Relaxed structures from a DFT study of an O vacancy holding one H in amorphous In-Sn oxide (In:Sn = 9:1)

They can include metastable forms and reference structures, such as a clean host or a free molecule. Learned potentials proposed many of the starting structures, and made any amorphous part.

A periodic cell (HIn54O92Sn6, charge +1), relaxed in r2SCAN:
153
Lattice="12.5471 0 0 0 12.5471 0 0 0 12.5471" pbc="T T T"
In 4.901 4.642 0.205
Sn 10.811 5.016 0.271
O 2.091 11.211 0.374
O 11.617 0.087 0.451
In 3.794 1.632 0.576
O 12.316 3.692 0.904
O 1.639 1.435 1.005
O 7.011 4.823 1.132
O 7.864 1.743 1.239
O 11.901 6.533 1.224
O 9.312 11.198 1.224
O 9.396 7.94 1.341
In 5.03 11.268 1.315
O 6.399 7.86 1.44
O 3.754 9.518 1.448
Sn 1.571 9.512 1.485
In 7.929 9.484 1.502
O 12.079 9.739 1.46
In 1.299 5.977 1.608
O 4.801 3.123 1.714
O 4.068 5.869 1.737
In 11.945 1.868 1.801
O 9.695 4.933 1.952
In 8.036 6.381 2.111
Sn 11.15 11.478 2.169
O 4.049 0.285 2.281
O 2.032 7.772 2.384
O 6.774 11.15 2.357
In 6.865 3.18 2.475
In 8.202 0.209 2.572
In 4.534 7.835 2.562
In 11.089 8.03 2.568
In 2.049 0.001 2.769
O 10.253 0.73 2.812
O 0.053 0.178 3.133
O 1.65 10.517 3.21
In 3.795 4.556 3.37
O 1.629 5.264 3.531
O 11.902 2.912 3.62
O 8.132 9.208 3.588
O 6.635 1.448 3.737
O 10.82 10.289 3.745
O 2.912 2.669 3.888
In 10.286 4.377 3.881
O 8.271 3.695 4.043
O 7.247 6.455 4.144
O 10.106 6.7 4.09
In 4.573 1.223 4.197
O 12.495 8.099 4.193
O 4.965 9.197 4.346
O 5.514 4.034 4.444
O 3.887 6.737 4.356
In 1.867 7.253 4.529
In 6.762 10.516 4.507
O 8.418 12.17 4.641
In 0.204 10.214 4.728
In 1.106 3.666 4.822
O 2.781 12.442 4.771
In 11.568 1.108 4.878
In 8.571 7.908 5.114
O 5.428 11.887 5.321
Sn 7.198 4.858 5.408
In 7.968 1.599 5.456
O 11.684 4.715 5.516
In 3.719 10.584 5.556
O 9.962 2.14 5.713
In 11.469 6.853 5.74
In 9.744 10.873 5.659
O 1.908 9.478 5.806
O 11.709 11.745 5.882
O 0.618 2.034 6.043
In 4.948 7.506 6.002
O 2.696 4.499 6.117
O 10.397 8.796 6.069
O 7.898 9.941 6.219
O 4.454 1.685 6.269
O 9.002 5.031 6.398
O 0.933 6.846 6.406
In 4.589 3.734 6.533
In 2.382 0.965 6.552
O 6.948 3.148 6.564
O 5.67 5.637 6.745
O 7.689 7.376 6.935
In 10.608 3.676 7.042
O 5.156 9.363 7.087
In 5.469 0.119 7.329
O 7.508 0.67 7.396
O 3.519 11.81 7.411
O 3.328 7.423 7.481
In 1.348 8.523 7.633
In 2.156 5.552 7.823
O 10.899 6.819 7.833
In 7.147 9.102 8.028
O 9.836 11.106 7.973
O 0.972 0.189 8.079
O 2.639 2.356 8.24
In 8.785 6.105 8.235
In 10.349 8.906 8.161
O 11.129 2.058 8.3
O 0.396 4.458 8.365
O 12.226 9.65 8.438
In 0.627 2.336 8.577
In 11.747 11.841 8.564
In 6.992 2.856 8.656
O 5.062 3.61 8.657
In 4.173 8.802 8.917
In 8.657 0.026 9.011
O 10.217 4.573 9.023
H 6.981 10.737 9.018
In 2.405 11.661 9.241
O 7.449 4.931 9.338
In 5.44 5.709 9.262
O 1.017 6.97 9.279
O 2.164 9.481 9.297
O 5.576 0.88 9.36
Sn 11.829 5.846 9.419
O 6.009 7.833 9.375
O 8.848 8.111 9.351
O 3.372 5.518 9.578
O 8.399 2.022 9.871
In 3.935 2.23 9.873
O 4.224 10.723 9.941
O 10.489 0.258 10.124
In 10.495 2.615 10.245
O 0.468 11.372 10.395
O 11.342 7.535 10.54
In 0.079 9.293 10.615
O 0.2 2.105 10.743
In 5.88 11.682 10.681
O 2.81 0.576 10.754
In 2.348 6.805 10.919
O 3.997 8.047 11.073
O 7.93 12.185 11.065
O 12.078 4.887 11.162
O 10.597 9.861 11.206
O 6.227 3.244 11.4
O 5.901 5.944 11.418
Sn 9.573 8.108 11.373
In 7.788 4.696 11.532
O 3.368 3.167 11.712
In 6.044 8.029 11.747
In 3.351 9.902 11.746
In 0.963 0.252 11.845
In 1.181 3.592 11.849
O 9.291 6.156 11.827
In 9.956 11.709 11.814
In 7.276 1.55 11.854
O 9.636 3.506 11.923
O 7.893 9.014 11.897
O 1.501 8.621 12.067
O 5.532 10.168 12.143
O 5.402 0.405 12.389
O 2.1 5.397 12.384

A periodic cell (HIn54O92Sn6, charge +1), relaxed in HSE06:
153
Lattice="12.5471 0 0 0 12.5471 0 0 0 12.5471" pbc="T T T"
In 4.946 4.642 0.229
Sn 10.818 5.016 0.273
O 2.093 11.191 0.348
O 11.617 0.066 0.44
In 3.794 1.647 0.595
O 12.287 3.642 0.871
O 1.663 1.403 1.004
O 7.842 1.714 1.242
O 7.028 4.815 1.154
O 11.915 6.503 1.248
O 9.314 11.179 1.214
In 5.041 11.275 1.315
O 3.755 9.531 1.448
O 6.378 7.869 1.456
O 9.369 7.91 1.459
Sn 1.574 9.521 1.47
In 7.94 9.462 1.542
O 12.09 9.725 1.459
In 1.325 5.995 1.603
O 4.825 3.123 1.71
O 4.065 5.865 1.736
In 11.919 1.85 1.8
O 9.714 4.921 1.951
In 8.046 6.36 2.128
Sn 11.152 11.465 2.151
O 4.048 0.28 2.284
O 2.032 7.787 2.374
O 6.775 11.141 2.36
In 6.885 3.162 2.483
In 8.203 0.189 2.575
In 4.525 7.854 2.563
In 11.106 8.01 2.574
In 2.047 0 2.769
O 10.249 0.706 2.785
O 0.049 0.185 3.103
O 1.633 10.528 3.188
In 3.811 4.565 3.367
O 1.633 5.265 3.523
O 11.892 2.907 3.614
O 8.099 9.22 3.631
O 10.818 10.273 3.711
O 6.629 1.454 3.756
O 2.932 2.697 3.88
In 10.297 4.382 3.876
O 8.284 3.695 4.045
O 7.291 6.437 4.146
O 10.134 6.679 4.123
In 4.566 1.226 4.201
O 12.501 8.094 4.191
O 3.874 6.759 4.346
O 5.518 4.05 4.446
O 4.944 9.212 4.361
In 1.856 7.243 4.516
In 6.749 10.519 4.539
O 8.413 12.17 4.635
In 0.196 10.207 4.703
In 1.121 3.66 4.813
O 2.783 12.458 4.764
In 11.573 1.108 4.866
In 8.589 7.902 5.107
O 5.416 11.887 5.337
Sn 7.203 4.849 5.404
In 7.965 1.584 5.469
O 11.683 4.697 5.527
In 3.705 10.597 5.554
In 9.745 10.871 5.633
O 9.959 2.103 5.727
In 11.482 6.839 5.751
O 1.893 9.506 5.806
O 11.697 11.736 5.809
O 0.632 2.024 6.007
In 4.91 7.505 6.005
O 10.408 8.801 6.048
O 2.7 4.498 6.139
O 7.91 9.963 6.237
O 4.436 1.702 6.263
O 8.985 4.998 6.417
O 0.94 6.86 6.4
In 4.598 3.748 6.532
In 2.369 0.961 6.556
O 6.943 3.143 6.568
O 5.686 5.652 6.712
O 7.748 7.389 6.937
In 10.588 3.661 7.028
O 5.161 9.338 7.089
In 5.449 0.151 7.327
O 7.489 0.653 7.394
O 3.511 11.822 7.404
O 3.315 7.436 7.479
In 1.347 8.535 7.624
In 2.163 5.569 7.828
O 10.911 6.827 7.83
In 7.138 9.093 8.011
O 9.861 11.124 7.973
O 0.94 0.18 8.082
In 10.347 8.917 8.12
O 2.626 2.327 8.247
In 8.8 6.1 8.222
O 11.14 2.098 8.315
O 0.441 4.467 8.413
O 12.219 9.634 8.455
In 0.627 2.337 8.599
In 11.746 11.823 8.63
In 6.989 2.89 8.66
O 5.06 3.621 8.664
In 4.177 8.803 8.917
In 8.648 0.028 9.001
O 10.232 4.593 9.008
H 6.988 10.723 9.023
In 2.397 11.656 9.226
O 7.455 4.954 9.347
In 5.45 5.718 9.299
O 1.022 6.981 9.287
O 8.863 8.124 9.328
O 2.177 9.493 9.263
O 5.551 0.883 9.36
Sn 11.842 5.851 9.416
O 6.004 7.832 9.373
O 3.391 5.558 9.568
O 8.391 2.027 9.844
In 3.916 2.219 9.87
O 4.219 10.72 9.943
O 10.465 0.262 10.133
In 10.478 2.631 10.236
O 0.46 11.355 10.408
O 11.34 7.529 10.535
In 0.069 9.28 10.62
O 2.784 0.564 10.719
O 0.203 2.108 10.746
In 5.859 11.696 10.678
In 2.357 6.811 10.916
O 4.001 8.055 11.08
O 7.911 12.201 11.052
O 12.065 4.898 11.164
O 10.585 9.852 11.209
Sn 9.561 8.107 11.303
O 6.263 3.266 11.421
O 5.915 5.956 11.444
In 7.808 4.717 11.54
O 3.363 3.155 11.71
In 3.358 9.905 11.742
In 0.971 0.245 11.843
In 1.165 3.598 11.843
In 6.037 8.04 11.778
In 9.943 11.698 11.811
In 7.259 1.549 11.856
O 9.633 3.532 11.9
O 9.299 6.183 11.856
O 7.907 8.965 11.938
O 1.504 8.623 12.052
O 5.53 10.184 12.139
O 5.382 0.416 12.382
O 2.067 5.405 12.369

A periodic cell (HIn54O92Sn6, charge -1), relaxed in r2SCAN:
153
Lattice="12.5471 0 0 0 12.5471 0 0 0 12.5471" pbc="T T T"
In 4.876 4.62 0.178
Sn 10.781 5.028 0.316
O 11.661 0.13 0.449
O 2.087 11.187 0.358
In 3.727 1.61 0.596
O 12.388 3.737 0.858
O 1.63 1.36 1.021
O 6.923 4.703 1.128
O 7.814 1.688 1.212
O 12.106 9.749 1.168
O 11.933 6.563 1.254
O 9.34 11.217 1.272
In 5.076 11.268 1.308
Sn 1.633 9.501 1.524
O 3.772 9.51 1.459
In 1.334 5.953 1.615
O 6.367 7.888 1.571
O 4.721 3.101 1.697
O 4.029 5.856 1.72
In 8 9.442 1.675
In 12.03 1.915 1.783
In 8.169 6.184 1.86
O 9.309 7.904 1.945
O 9.787 4.693 2.034
Sn 11.217 11.49 2.168
O 4.048 0.237 2.309
O 2.042 7.759 2.434
O 6.795 11.113 2.393
In 6.801 3.115 2.485
In 8.227 0.204 2.58
In 4.547 7.812 2.628
In 11.197 8.005 2.643
O 10.288 0.761 2.755
In 2.053 12.529 2.823
O 0.062 0.211 3.111
O 1.496 10.519 3.211
In 3.777 4.5 3.332
O 1.669 5.233 3.542
O 12.001 2.889 3.621
O 10.974 10.163 3.623
O 6.606 1.387 3.727
O 2.901 2.595 3.909
O 7.323 6.293 3.922
O 8.288 9.46 3.875
In 10.29 4.224 3.98
O 8.226 3.584 4.052
O 10.265 6.508 4.119
In 4.571 1.178 4.255
O 0.003 8.086 4.274
O 5.012 9.205 4.341
O 5.486 3.949 4.374
O 3.964 6.701 4.381
In 1.955 7.247 4.577
In 6.724 10.569 4.593
O 8.503 12.266 4.63
In 8.635 7.682 4.848
O 2.745 12.38 4.819
In 11.543 1.115 4.861
In 1.125 3.627 4.864
In 0.215 10.167 4.936
Sn 7.148 4.831 5.324
O 5.388 11.921 5.345
In 8.002 1.652 5.442
In 9.667 10.722 5.531
O 10.004 2.329 5.61
O 11.76 4.642 5.566
In 3.743 10.552 5.606
In 11.558 6.785 5.723
O 2.05 9.318 5.709
O 11.558 11.751 5.746
In 5.067 7.471 6.024
O 10.191 8.692 6.029
O 0.627 1.965 6.078
O 2.695 4.436 6.136
O 4.485 1.627 6.345
O 8.951 5.101 6.348
O 1.013 6.754 6.407
O 6.936 3.167 6.532
In 4.596 3.684 6.52
O 7.353 7.467 6.505
O 7.77 10.467 6.46
In 2.413 0.942 6.605
O 5.67 5.534 6.665
O 5.084 9.407 7.05
In 10.608 3.783 7.096
O 7.567 0.844 7.447
O 3.492 11.804 7.442
In 5.566 12.526 7.422
O 3.442 7.306 7.524
In 1.446 8.437 7.628
O 12.385 9.787 7.58
O 10.906 6.721 7.71
In 7.129 9.101 7.809
In 2.165 5.45 7.871
In 8.687 6.144 8.131
In 10.635 8.819 8.149
O 9.902 11.023 8.145
O 0.917 0.165 8.158
O 2.564 2.396 8.24
O 11.021 2.107 8.261
O 0.323 4.436 8.423
In 0.538 2.301 8.523
In 6.929 2.831 8.632
O 5.018 3.659 8.644
H 6.349 11.272 8.663
In 11.79 11.669 8.659
O 8.786 8.116 8.909
In 4.225 8.809 8.915
In 8.752 0.096 8.971
O 10.159 4.669 9.068
O 1.078 6.881 9.2
O 6.047 7.821 9.239
O 2.229 9.424 9.24
In 2.352 11.558 9.226
O 7.412 4.968 9.298
In 5.393 5.728 9.29
O 5.526 1.046 9.408
Sn 11.795 5.966 9.408
O 3.344 5.457 9.671
O 8.359 2.075 9.896
In 3.857 2.277 9.853
O 4.176 10.732 9.981
O 11.35 7.919 10.067
O 10.521 0.389 10.162
In 10.461 2.66 10.216
Sn 8.453 9.55 10.472
O 0.365 11.155 10.479
In 5.795 11.789 10.622
O 2.732 0.532 10.692
O 0.19 2.159 10.718
In 2.317 6.874 10.887
O 4.022 8.057 11.087
O 7.891 12.238 11.053
O 12.054 5.128 11.202
O 10.268 10.136 11.173
O 6.202 3.324 11.365
O 5.879 5.978 11.437
In 12.179 9.296 11.407
In 7.817 4.738 11.482
O 3.31 3.14 11.71
In 1.148 3.709 11.727
In 3.334 9.908 11.737
In 0.951 0.234 11.796
In 7.209 1.617 11.821
O 9.688 3.47 11.922
In 9.915 12.026 11.922
In 5.964 7.998 11.998
O 1.503 8.564 12.131
O 5.55 10.21 12.116
O 7.906 8.722 12.16
O 9.13 6.097 12.302
O 5.348 0.436 12.383
O 2.111 5.445 12.354

A periodic cell (HIn54O92Sn6, charge -1), relaxed in HSE06:
153
Lattice="12.5471 0 0 0 12.5471 0 0 0 12.5471" pbc="T T T"
In 4.919 4.63 0.217
Sn 10.806 4.998 0.312
O 2.091 11.171 0.318
O 11.662 0.104 0.436
In 3.734 1.631 0.62
O 12.368 3.675 0.832
O 1.646 1.329 1.031
O 12.112 9.735 1.139
O 7.781 1.686 1.233
O 6.942 4.707 1.17
O 11.953 6.518 1.279
O 9.337 11.208 1.257
In 5.073 11.27 1.314
O 3.756 9.52 1.437
Sn 1.629 9.508 1.48
In 1.381 5.978 1.615
O 6.328 7.945 1.6
O 4.729 3.117 1.705
O 4.016 5.867 1.727
In 7.993 9.44 1.682
In 12.017 1.888 1.792
In 8.239 6.137 1.885
O 9.829 4.658 2.034
O 9.292 7.899 1.998
Sn 11.211 11.483 2.139
O 4.046 0.237 2.31
O 2.029 7.787 2.431
O 6.794 11.12 2.387
In 6.807 3.123 2.526
In 8.225 0.202 2.581
In 4.516 7.858 2.637
In 11.207 7.977 2.623
O 10.29 0.744 2.717
In 2.051 12.527 2.818
O 0.056 0.196 3.103
O 1.491 10.528 3.16
In 3.795 4.52 3.344
O 1.683 5.242 3.542
O 12.008 2.872 3.627
O 10.975 10.141 3.568
O 6.598 1.406 3.754
O 2.931 2.629 3.919
O 7.387 6.244 3.898
O 8.287 9.496 3.879
In 10.312 4.209 3.978
O 8.253 3.585 4.09
O 10.274 6.489 4.125
In 4.567 1.175 4.265
O 12.534 8.08 4.263
O 4.966 9.273 4.312
O 5.509 3.991 4.373
O 3.946 6.751 4.378
In 1.936 7.261 4.577
In 6.701 10.562 4.606
O 8.51 12.286 4.618
In 8.631 7.687 4.796
O 2.748 12.399 4.807
In 11.561 1.1 4.87
In 1.148 3.626 4.859
In 0.211 10.172 4.853
Sn 7.161 4.849 5.349
O 5.386 11.931 5.358
In 8.006 1.653 5.454
In 9.648 10.697 5.473
O 10.018 2.297 5.629
O 11.755 4.633 5.575
In 3.729 10.568 5.607
In 11.545 6.783 5.728
O 2.007 9.363 5.697
O 11.538 11.71 5.683
In 5.046 7.478 6.025
O 10.163 8.675 6.024
O 0.644 1.959 6.053
O 2.702 4.435 6.161
O 4.483 1.646 6.342
O 7.212 7.567 6.313
O 8.931 5.134 6.413
O 0.998 6.78 6.4
O 6.956 3.175 6.543
In 4.609 3.694 6.534
O 7.778 10.486 6.459
In 2.414 0.952 6.603
O 5.674 5.531 6.668
O 5.062 9.44 7.039
In 10.609 3.764 7.084
O 3.484 11.831 7.43
In 5.558 12.534 7.42
O 7.558 0.849 7.458
O 3.407 7.352 7.478
In 1.425 8.469 7.614
O 10.947 6.718 7.726
In 7.122 9.067 7.744
O 12.348 9.777 7.661
In 2.185 5.5 7.861
In 10.606 8.806 8.145
O 0.885 0.158 8.163
In 8.78 6.072 8.245
O 9.893 11.017 8.203
O 11.056 2.139 8.278
O 2.567 2.359 8.251
O 0.4 4.45 8.475
In 0.557 2.304 8.557
In 6.927 2.811 8.633
O 5.033 3.655 8.665
H 6.369 11.302 8.668
In 11.779 11.649 8.702
O 8.755 8.074 8.853
In 4.223 8.816 8.89
In 8.715 0.066 8.984
O 10.218 4.657 9.067
O 6.02 7.79 9.147
O 1.101 6.916 9.214
O 2.245 9.456 9.199
In 2.352 11.57 9.203
In 5.43 5.721 9.316
O 5.514 1.046 9.415
O 7.436 4.945 9.354
Sn 11.85 5.966 9.415
O 3.382 5.512 9.638
O 8.342 2.061 9.902
In 3.851 2.263 9.859
O 4.182 10.736 9.965
O 11.33 7.887 10.077
O 10.491 0.389 10.169
In 10.45 2.628 10.219
Sn 8.426 9.516 10.462
O 0.34 11.144 10.5
In 5.78 11.797 10.626
O 2.711 0.517 10.666
O 0.198 2.153 10.726
In 2.351 6.872 10.888
O 4.039 8.075 11.079
O 7.877 12.233 11.061
O 12.062 5.125 11.209
O 10.241 10.096 11.17
O 6.221 3.331 11.426
In 12.171 9.279 11.385
In 7.828 4.724 11.526
O 5.89 5.995 11.469
O 3.298 3.124 11.708
In 1.144 3.702 11.732
In 3.339 9.919 11.71
In 0.961 0.221 11.798
In 7.195 1.603 11.842
O 9.695 3.476 11.902
In 9.916 11.985 11.906
In 5.938 8.009 12.059
O 1.504 8.559 12.107
O 5.533 10.231 12.118
O 7.881 8.718 12.165
O 2.09 5.447 12.343
O 9.15 6.07 12.342
O 5.329 0.446 12.381

A periodic cell (HIn54O92Sn6, charge +1), relaxed in r2SCAN:
153
Lattice="12.5471 0 0 0 12.5471 0 0 0 12.5471" pbc="T T T"
In 4.97 4.712 0.208
Sn 10.775 4.983 0.285
O 11.449 0.071 0.461
In 3.812 1.703 0.686
O 1.813 11.338 0.687
O 1.649 1.56 0.843
O 12.193 3.614 0.946
O 7.007 4.829 1.124
O 7.864 1.767 1.242
In 5.012 11.286 1.218
O 11.912 6.475 1.264
O 9.386 7.925 1.339
O 3.666 9.591 1.3
O 9.248 11.165 1.269
O 6.331 7.884 1.37
Sn 1.529 9.5 1.543
In 7.889 9.462 1.508
O 12.039 9.678 1.478
In 1.336 5.984 1.617
O 4.809 3.214 1.733
O 4.004 5.914 1.664
In 11.723 1.847 1.846
O 9.678 4.949 1.978
In 8.007 6.399 2.094
Sn 11.098 11.431 2.183
O 4.01 0.266 2.281
O 6.713 11.131 2.318
O 2.084 7.77 2.397
In 6.891 3.194 2.506
In 4.464 7.904 2.469
In 8.125 0.195 2.558
In 11.079 7.977 2.584
In 2.001 12.42 2.672
O 10.188 0.685 2.865
O 0.025 0.186 3.03
In 3.835 4.585 3.32
O 1.642 10.414 3.333
O 1.657 5.269 3.553
O 8.038 9.134 3.568
O 6.601 1.452 3.738
O 11.897 2.894 3.675
O 10.762 10.197 3.721
O 2.991 2.734 3.944
In 10.335 4.428 3.895
O 8.349 3.664 4.045
O 4.829 9.304 4.1
In 4.551 1.143 4.225
O 7.321 6.464 4.155
O 10.158 6.686 4.151
O 12.521 8.016 4.192
O 3.912 6.715 4.317
O 5.597 4.104 4.372
In 6.693 10.463 4.494
In 1.904 7.267 4.572
O 8.359 12.13 4.609
O 2.722 12.477 4.694
In 1.159 3.676 4.846
In 0.14 10.096 4.781
In 11.616 1.107 4.902
In 8.638 7.942 5.134
O 5.373 11.848 5.319
Sn 7.306 4.852 5.388
In 3.609 10.575 5.367
In 7.96 1.512 5.466
O 11.735 4.69 5.573
In 9.766 10.911 5.633
O 11.742 11.733 5.74
O 9.964 2.02 5.802
In 11.54 6.827 5.811
O 1.897 9.388 5.848
In 4.974 7.411 5.941
O 0.665 2.074 6.104
O 10.535 8.818 6.077
O 7.954 9.948 6.145
O 2.734 4.393 6.247
O 4.428 1.639 6.321
In 4.694 3.708 6.37
O 9.065 5.012 6.423
In 2.382 0.945 6.53
O 6.981 3.117 6.483
O 1.021 6.831 6.474
O 5.799 5.644 6.688
O 5.3 9.232 6.798
In 10.602 3.615 7.048
O 7.912 7.452 7.017
O 3.379 11.73 7.289
O 7.438 0.633 7.429
In 5.401 12.471 7.422
O 3.436 7.394 7.564
In 1.442 8.526 7.752
In 2.244 5.565 7.876
O 11.033 6.831 7.906
O 9.967 11.114 7.864
O 0.824 0.149 7.992
In 7.204 9.223 8.004
In 10.37 8.911 8.161
In 8.877 6.096 8.285
O 11.167 2.069 8.368
O 5.14 3.735 8.469
O 0.567 4.434 8.531
In 0.66 2.311 8.633
In 7.003 2.754 8.558
O 12.292 9.58 8.595
O 2.664 1.812 8.655
In 4.364 8.977 8.747
In 11.708 11.825 8.725
O 5.537 10.818 8.873
O 10.287 4.573 9.018
In 8.563 12.402 9.025
H 7.984 10.506 9.088
In 2.322 11.799 9.116
In 5.527 5.787 9.157
O 7.486 4.89 9.306
O 6.086 7.875 9.315
O 2.467 9.676 9.258
O 5.531 1.116 9.372
O 1.109 7.002 9.367
O 9 7.991 9.445
Sn 11.908 5.828 9.5
O 3.479 5.38 9.642
O 8.379 1.984 9.852
In 4.121 2.644 9.879
O 10.387 0.191 10.16
In 10.436 2.614 10.25
O 0.5 11.355 10.45
In 5.566 11.912 10.648
In 12.537 9.259 10.746
O 0.269 1.95 10.777
O 11.42 7.433 10.761
In 2.496 6.75 10.936
O 3.99 8.16 10.949
O 3.331 11.968 10.891
O 7.773 12.203 11.108
O 12.008 4.711 11.175
O 10.554 9.849 11.257
O 6.139 3.287 11.381
O 5.915 6.012 11.37
Sn 9.573 8.065 11.434
In 7.763 4.713 11.467
In 6.022 8.131 11.648
In 3.186 9.991 11.648
O 3.322 3.093 11.714
In 7.278 1.603 11.837
In 9.751 11.662 11.835
O 9.549 3.47 11.93
O 9.264 6.121 11.876
O 7.892 9.039 11.91
O 5.368 10.251 11.932
In 0.79 0.177 11.974
In 1.143 3.451 11.969
O 1.51 8.692 12.093
O 1.999 5.353 12.353
O 5.406 0.525 12.472

A periodic cell (HIn54O92Sn6, charge +1), relaxed in HSE06:
153
Lattice="12.5471 0 0 0 12.5471 0 0 0 12.5471" pbc="T T T"
In 5.043 4.746 0.262
Sn 10.809 4.985 0.28
O 11.424 0.054 0.458
In 3.819 1.732 0.68
O 1.774 11.375 0.717
O 1.679 1.557 0.836
O 12.158 3.553 0.911
O 7.826 1.731 1.243
O 7.045 4.834 1.169
In 5.012 11.306 1.212
O 11.958 6.454 1.266
O 3.652 9.636 1.291
O 9.235 11.139 1.265
O 6.29 7.913 1.374
O 9.362 7.899 1.455
In 7.883 9.435 1.544
O 12.048 9.678 1.532
In 1.401 6.029 1.605
Sn 1.532 9.548 1.558
O 4.828 3.229 1.728
O 4.006 5.927 1.682
In 11.633 1.841 1.85
O 9.733 4.939 1.977
In 8.058 6.365 2.139
Sn 11.073 11.426 2.18
O 4.003 0.284 2.274
O 6.698 11.122 2.318
O 2.1 7.816 2.4
In 6.904 3.175 2.514
In 4.455 7.948 2.475
In 8.092 0.17 2.574
In 11.11 7.936 2.575
In 1.973 12.482 2.642
O 10.144 0.664 2.841
O 12.536 0.198 3.009
In 3.854 4.612 3.337
O 1.648 10.462 3.356
O 1.665 5.291 3.54
O 7.959 9.13 3.603
O 11.875 2.888 3.667
O 10.738 10.219 3.727
O 6.593 1.458 3.758
O 3.002 2.775 3.924
In 10.344 4.421 3.901
O 8.358 3.669 4.038
O 4.76 9.359 4.094
In 4.538 1.168 4.216
O 7.371 6.438 4.168
O 10.183 6.672 4.169
O 12.528 8.014 4.178
O 3.914 6.748 4.317
O 5.602 4.114 4.388
In 6.649 10.444 4.546
In 1.903 7.274 4.565
O 8.336 12.132 4.628
O 2.69 0.014 4.669
In 1.175 3.68 4.822
In 0.106 10.089 4.766
In 11.633 1.109 4.905
In 8.665 7.948 5.118
In 3.493 10.642 5.25
O 5.321 11.833 5.321
Sn 7.321 4.836 5.393
In 7.962 1.498 5.485
O 11.744 4.679 5.57
In 9.762 10.923 5.634
O 11.731 11.737 5.724
O 9.97 1.992 5.811
In 11.557 6.815 5.808
O 1.862 9.406 5.844
In 4.951 7.374 5.968
O 0.67 2.078 6.061
O 10.575 8.82 6.059
O 7.986 9.94 6.149
O 2.764 4.419 6.224
O 4.433 1.647 6.307
In 4.709 3.709 6.385
O 9.07 4.959 6.435
In 2.38 0.987 6.549
O 6.993 3.102 6.488
O 1.03 6.836 6.458
O 5.828 5.633 6.686
O 5.41 9.148 6.812
In 10.621 3.597 7.035
O 8 7.43 7.003
O 3.328 11.748 7.255
O 7.409 0.617 7.448
In 5.366 12.454 7.405
O 3.426 7.407 7.547
In 1.448 8.515 7.741
In 2.251 5.559 7.858
O 11.056 6.818 7.896
O 9.979 11.1 7.881
In 7.249 9.156 7.99
O 0.817 0.177 8.052
In 10.411 8.898 8.128
In 8.91 6.066 8.269
O 11.175 2.086 8.385
O 5.172 3.738 8.482
O 0.582 4.442 8.531
O 2.652 1.938 8.562
In 6.993 2.724 8.555
O 12.311 9.572 8.607
In 0.654 2.325 8.688
In 4.396 8.969 8.718
In 11.699 11.83 8.752
O 5.477 10.84 8.855
O 10.316 4.574 9.013
In 8.54 12.369 9.025
H 7.932 10.484 9.08
In 2.294 11.717 9.09
In 5.564 5.776 9.196
O 2.493 9.632 9.229
O 7.516 4.902 9.324
O 6.087 7.864 9.332
O 5.493 1.124 9.374
O 1.129 6.984 9.363
O 9.02 8.001 9.402
Sn 11.931 5.824 9.495
O 3.508 5.391 9.6
In 4.092 2.653 9.847
O 8.357 1.976 9.854
O 10.352 0.175 10.16
In 10.386 2.616 10.228
O 0.482 11.348 10.461
In 5.522 11.909 10.628
O 11.416 7.444 10.72
O 0.29 1.948 10.796
In 12.526 9.263 10.761
In 2.522 6.713 10.906
O 3.3 11.915 10.856
O 3.987 8.135 10.978
O 7.752 12.2 11.098
O 12.046 4.749 11.186
O 10.546 9.834 11.29
O 6.182 3.313 11.434
O 5.944 6.018 11.398
Sn 9.566 8.059 11.365
In 7.799 4.72 11.475
In 3.196 9.964 11.646
O 3.308 3.066 11.678
In 6.014 8.136 11.678
In 7.237 1.584 11.841
In 9.726 11.646 11.838
O 9.573 3.499 11.909
O 9.292 6.143 11.901
O 7.907 8.979 11.943
O 5.364 10.258 11.926
In 0.771 0.18 11.982
In 1.149 3.442 11.994
O 1.496 8.743 12.11
O 2.013 5.353 12.349
O 5.369 0.522 12.447
